Relaxed structures: P3121 AlAsO4(01-12) on P2/c ScTaO4(010)

1 cell of AlAsO4(01-12) on 3 of ScTaO4(010), with [2-1-10] along [001]; the film is strained by +3.9% and +1.1% in the plane and −1.0% along its normal. The learned potential PET-MAD placed the film on the substrate, for up to three pairs of terminations. DFT then relaxed up to 6 Å on each side of the interface, with the rest of the substrate held and the rest of the film rigid, and the same atoms of each slab alone.

The interface (18 Al, 18 As, 168 O, 24 Sc and 24 Ta atoms), relaxed in r2SCAN+rVV10:
252
Lattice="0.1299 5.1068 0 -14.4101 0 0 0 0 56" pbc="T T F"
O -10.849 0.28 7.434
O -6.046 0.28 7.434
O -1.242 0.28 7.434
O -13.118 2.287 7.433
O -8.315 2.287 7.433
O -3.511 2.287 7.433
Sc -9.517 3.837 8.043
Sc -4.713 3.837 8.043
Sc 0.09 3.837 8.043
Ta -11.986 1.281 8.521
Ta -7.182 1.281 8.521
Ta -2.379 1.281 8.521
O -10.867 2.829 9.054
O -6.064 2.829 9.054
O -1.26 2.829 9.054
O -12.97 4.843 9.058
O -8.166 4.843 9.058
O -3.363 4.843 9.058
O -10.941 0.292 10.207
O -6.137 0.292 10.207
O -1.334 0.292 10.207
O -13.021 2.269 10.205
O -8.217 2.269 10.205
O -3.414 2.269 10.205
Ta -11.911 3.831 10.666
Ta -7.108 3.831 10.666
Ta -2.304 3.831 10.666
Sc -9.574 1.276 11.425
Sc -4.771 1.276 11.425
Sc 0.033 1.276 11.425
O -10.668 3.024 11.822
O -5.864 3.024 11.822
O -1.061 3.024 11.822
O -13.157 4.637 11.823
O -8.354 4.637 11.823
O -3.55 4.637 11.823
O -10.729 0.482 13.099
O -5.926 0.482 13.099
O -1.123 0.482 13.099
O -13.223 2.072 13.099
O -8.419 2.072 13.099
O -3.616 2.072 13.099
Sc -9.509 3.83 13.455
Sc -4.706 3.83 13.455
Sc 0.097 3.83 13.455
Ta -11.976 1.277 14.279
Ta -7.173 1.277 14.279
Ta -2.369 1.277 14.279
O -10.887 2.881 14.688
O -6.084 2.881 14.688
O -1.281 2.881 14.688
O -12.934 4.779 14.688
O -8.131 4.779 14.688
O -3.328 4.779 14.688
O -10.952 0.328 15.885
O -6.149 0.328 15.885
O -1.346 0.328 15.885
O -12.999 2.226 15.885
O -8.196 2.226 15.885
O -3.393 2.226 15.885
Ta -11.911 3.83 16.294
Ta -7.108 3.83 16.294
Ta -2.304 3.83 16.294
Sc -9.574 1.277 17.118
Sc -4.771 1.277 17.118
Sc 0.033 1.277 17.118
O -10.664 3.035 17.474
O -5.861 3.035 17.474
O -1.058 3.035 17.474
O -13.158 4.625 17.474
O -8.354 4.625 17.474
O -3.551 4.625 17.474
O -10.729 0.482 18.775
O -5.926 0.482 18.775
O -1.123 0.482 18.775
O -13.223 2.072 18.775
O -8.419 2.072 18.775
O -3.616 2.072 18.775
Sc -9.509 3.83 19.13
Sc -4.706 3.83 19.13
Sc 0.097 3.83 19.13
Ta -11.976 1.277 19.955
Ta -7.173 1.277 19.955
Ta -2.369 1.277 19.955
O -10.887 2.881 20.363
O -6.084 2.881 20.363
O -1.281 2.881 20.363
O -12.934 4.779 20.363
O -8.131 4.779 20.363
O -3.328 4.779 20.363
O -10.952 0.328 21.56
O -6.149 0.328 21.56
O -1.346 0.328 21.56
O -12.999 2.226 21.56
O -8.196 2.226 21.56
O -3.393 2.226 21.56
Ta -11.911 3.83 21.969
Ta -7.108 3.83 21.969
Ta -2.304 3.83 21.969
Sc -9.574 1.277 22.794
Sc -4.771 1.277 22.794
Sc 0.033 1.277 22.794
O -10.664 3.035 23.149
O -5.861 3.035 23.149
O -1.058 3.035 23.149
O -13.158 4.625 23.149
O -8.354 4.625 23.149
O -3.551 4.625 23.149
O -10.733 0.471 24.444
O -5.901 0.483 24.436
O -1.141 0.478 24.444
O -13.243 2.076 24.442
O -8.407 2.088 24.379
O -3.619 2.066 24.467
Sc -9.493 3.82 24.809
Sc -4.69 3.839 24.801
Sc 0.075 3.829 24.814
Ta -11.974 1.287 25.602
Ta -7.173 1.299 25.575
Ta -2.364 1.278 25.641
O -10.909 2.883 26.019
O -6.087 2.922 25.995
O -1.296 2.876 26.047
O -8.149 4.846 25.985
O -12.982 4.806 26.075
O -3.344 4.778 26.104
O -8.245 2.306 27.068
O -11.008 0.341 27.221
O -1.328 0.291 27.197
O -6.189 0.375 27.238
O -13.01 2.249 27.198
O -3.373 2.237 27.28
Ta -11.964 3.845 27.646
Ta -7.088 3.837 27.613
Ta -2.323 3.845 27.702
Sc -9.527 1.339 28.299
Sc -14.314 1.184 28.408
Sc -4.817 1.333 28.498
O -5.933 2.958 28.736
O -10.588 3.122 28.748
O -8.496 4.557 28.709
O -0.971 3.004 28.794
O -13.204 4.54 28.917
O -3.525 4.685 28.928
O -8.205 1.822 29.817
O -1.157 0.389 29.895
O -10.769 0.583 30.048
O -13.079 2.171 30.008
O -5.84 0.183 30.06
O -3.571 2.37 30.1
Al -9.608 4.07 30.173
Al -0.019 3.627 30.298
Al -4.21 4.197 30.702
As -7.33 0.744 30.787
As -2.267 1.399 30.788
As -11.657 1.803 30.911
O -8.211 4.578 31.248
O -10.606 3.066 31.264
O -1.222 2.576 31.372
O -3.155 0.19 31.535
O -13.691 4.214 31.8
O -6.707 1.628 32.033
O -4.963 3.856 32.324
O -12.242 1.349 32.389
O -10.007 4.975 33.328
O -3.039 2.381 33.374
As -14.165 4.257 33.418
O -1.165 0.224 33.576
Al -7.104 1.679 33.72
Al -11.63 0.617 33.846
O -8.525 2.693 33.809
As -4.421 3.236 33.799
O -0.201 2.791 34.076
O -7.477 0.035 34.176
Al -1.617 1.788 34.212
As -8.784 4.284 34.236
O -12.823 4.693 34.331
O -5.624 2.242 34.441
O -11.34 1.746 35.137
O -4.064 4.277 35.09
O -9.336 4.328 35.808
O -2.233 1.738 35.85
O -7.619 2.293 36.666
O -0.439 4.924 36.687
As -11.736 1.707 36.775
Al -4.491 4.279 36.788
O -6.047 0.17 37.036
O -13.093 2.651 37.036
As -1.88 0.753 37.159
Al -9.002 3.27 37.155
O -12.133 0.158 37.287
O -4.919 2.664 37.313
Al -13.447 4.292 37.534
As -6.306 1.74 37.554
O -10.403 2.307 37.619
O -3.056 4.882 37.604
O -1.463 1.723 38.464
O -8.61 4.299 38.511
O -6.735 1.775 39.182
O -13.912 4.292 39.225
O -4.888 4.846 40.04
O -12.248 2.37 40.061
As -9.005 4.261 40.149
Al -1.89 1.726 40.163
O -10.492 0.097 40.411
O -3.316 2.723 40.41
Al -6.401 0.717 40.529
As -13.559 3.307 40.533
O -2.318 0.111 40.687
O -9.402 2.712 40.661
Al -10.847 1.738 40.908
As -3.575 4.293 40.929
O -0.455 2.328 40.978
O -7.672 4.86 40.993
O -13.143 4.277 41.838
O -6.009 1.746 41.886
O -11.311 1.738 42.599
O -4.005 4.328 42.557
O -2.287 2.293 43.415
O -9.517 4.924 43.436
As -6.404 1.707 43.523
Al -13.569 4.279 43.537
O -0.748 0.16 43.59
O -7.666 2.77 43.692
As -10.951 0.774 43.899
O -13.985 2.598 43.924
Al -3.608 3.29 43.88
O -6.758 0.189 44.112
As -0.935 1.689 44.225
O -12.088 4.862 44.277
Al -8.148 4.332 44.362
O -5.03 2.248 44.508
O -3.145 4.373 45.149
O -10.625 1.825 45.156
O -1.282 1.635 45.896
O -13.955 4.491 45.927
O -8.615 4.311 46.013
Al -5.394 1.916 46.441
O -7.049 2.236 46.47
As -3.597 4.378 46.772
O -5.027 0.297 46.922
Al -10.936 1.835 46.889
Al -0.861 0.275 46.953
O -11.497 0.191 47.2
O -4.112 2.842 47.179
As -12.783 4.418 47.212
As -8.139 3.301 47.321
O -12.353 2.813 47.383
O -2.237 4.792 47.646
O -9.499 2.352 47.668
O -14.054 0.047 48.264
O -7.441 4.045 48.564

The strained slab of P3121 AlAsO4(01-12) alone (18 Al, 18 As and 72 O atoms), relaxed in r2SCAN+rVV10:
108
Lattice="0.1299 5.1068 0 -14.4101 0 0 0 0 33.6" pbc="T T F"
O -7.536 1.398 7.109
O -1.104 5.07 7.736
O -13.143 2.75 7.947
O -5.616 4.532 7.984
O -3.442 2.348 8.064
As -7.013 0.523 8.351
O -11.231 0.677 8.4
As -2.288 1.142 8.529
Al -0.236 3.642 8.525
Al -4.273 3.835 8.843
As -11.877 2.156 8.885
O -10.551 3.163 8.926
O -8.2 4.763 9.123
O -1.13 2.221 9.176
Al -9.902 4.739 9.167
O -3.073 5.106 9.355
O -6.472 1.443 9.713
O -13.86 4.354 9.918
O -5.04 3.809 10.446
O -12.334 1.862 10.493
O -10.133 4.974 11.138
Al -7.03 1.721 11.315
O -3.035 2.366 11.328
As -14.241 4.253 11.541
O -8.448 2.826 11.557
Al -11.77 0.775 11.726
O -1.302 0.113 11.76
As -4.436 3.148 11.843
O -7.635 0.251 12.088
O -0.19 2.721 12.091
Al -1.648 1.76 12.175
As -8.799 4.341 12.157
O -12.85 4.771 12.329
O -5.673 2.136 12.388
O -4.071 4.275 13.042
O -11.347 1.744 13.089
O -2.24 1.737 13.802
O -9.343 4.327 13.76
O -7.626 2.291 14.618
O -0.446 4.922 14.639
As -11.743 1.706 14.727
Al -4.498 4.278 14.741
O -6.054 0.169 14.988
O -13.1 2.649 14.988
As -1.887 0.752 15.111
Al -9.009 3.269 15.107
O -12.14 0.157 15.239
O -4.926 2.663 15.265
As -6.313 1.738 15.506
Al -13.454 4.29 15.486
O -10.41 2.305 15.571
O -3.063 4.88 15.556
O -1.47 1.722 16.416
O -8.617 4.297 16.463
O -6.742 1.773 17.134
O -13.919 4.29 17.176
O -12.255 2.369 18.013
O -4.895 4.844 17.992
Al -1.897 1.725 18.115
As -9.012 4.259 18.101
O -10.499 0.096 18.363
O -3.323 2.722 18.362
Al -6.408 0.716 18.481
As -13.566 3.305 18.485
O -2.325 0.11 18.639
O -9.409 2.71 18.613
Al -10.853 1.737 18.86
O -0.462 2.327 18.93
As -3.582 4.292 18.881
O -7.679 4.859 18.945
O -6.016 1.744 19.837
O -13.149 4.275 19.79
O -4.011 4.327 20.509
O -11.318 1.737 20.551
O -2.294 2.291 21.367
O -9.524 4.922 21.388
O -0.755 0.158 21.542
As -6.411 1.706 21.475
Al -13.576 4.278 21.489
O -7.673 2.769 21.644
Al -3.615 3.288 21.832
As -10.957 0.772 21.851
O -13.992 2.596 21.875
O -6.765 0.187 22.064
As -0.942 1.688 22.177
O -12.095 4.86 22.229
Al -8.155 4.331 22.314
O -5.037 2.247 22.459
O -10.632 1.824 23.108
O -3.152 4.371 23.101
O -1.289 1.634 23.848
O -13.962 4.489 23.879
O -8.622 4.309 23.965
Al -5.401 1.915 24.393
O -7.056 2.235 24.422
As -3.604 4.377 24.724
Al -10.943 1.834 24.84
O -5.034 0.295 24.874
Al -0.868 0.273 24.905
O -4.119 2.84 25.131
O -11.504 0.19 25.152
As -12.79 4.417 25.164
O -12.36 2.811 25.335
As -8.146 3.3 25.273
O -9.506 2.35 25.62
O -2.244 4.79 25.598
O -14.061 0.046 26.216
O -7.448 4.043 26.516
